Relaxed surfaces of Sb4As2Te3 (P-3m1)

Miller indices refer to the conventional cell with roughly a = 4.2 Å, c = 18.0 Å. A slab's termination, or an adsorbate's site, needn't be the most stable one. Unless it was free, the lattice is the bulk crystal's, which may come from another functional.

A (0001) slab (2 As, 4 Sb and 3 Te atoms), relaxed in r2SCAN+D4 with the first 3 atoms held:
9
Lattice="4.1728 0 0 -2.0864 3.6137 0 0 0 29.3977" pbc="T T F"
As 0 0 12.185
Te 0 2.409 14.704
Sb 2.086 1.205 16.45
As 0 0 7.132
Sb 0 2.409 8.467
Sb 2.086 1.205 10.843
Te 0 0 18.487
Sb 0 2.409 20.516
Te 2.086 1.205 22.251
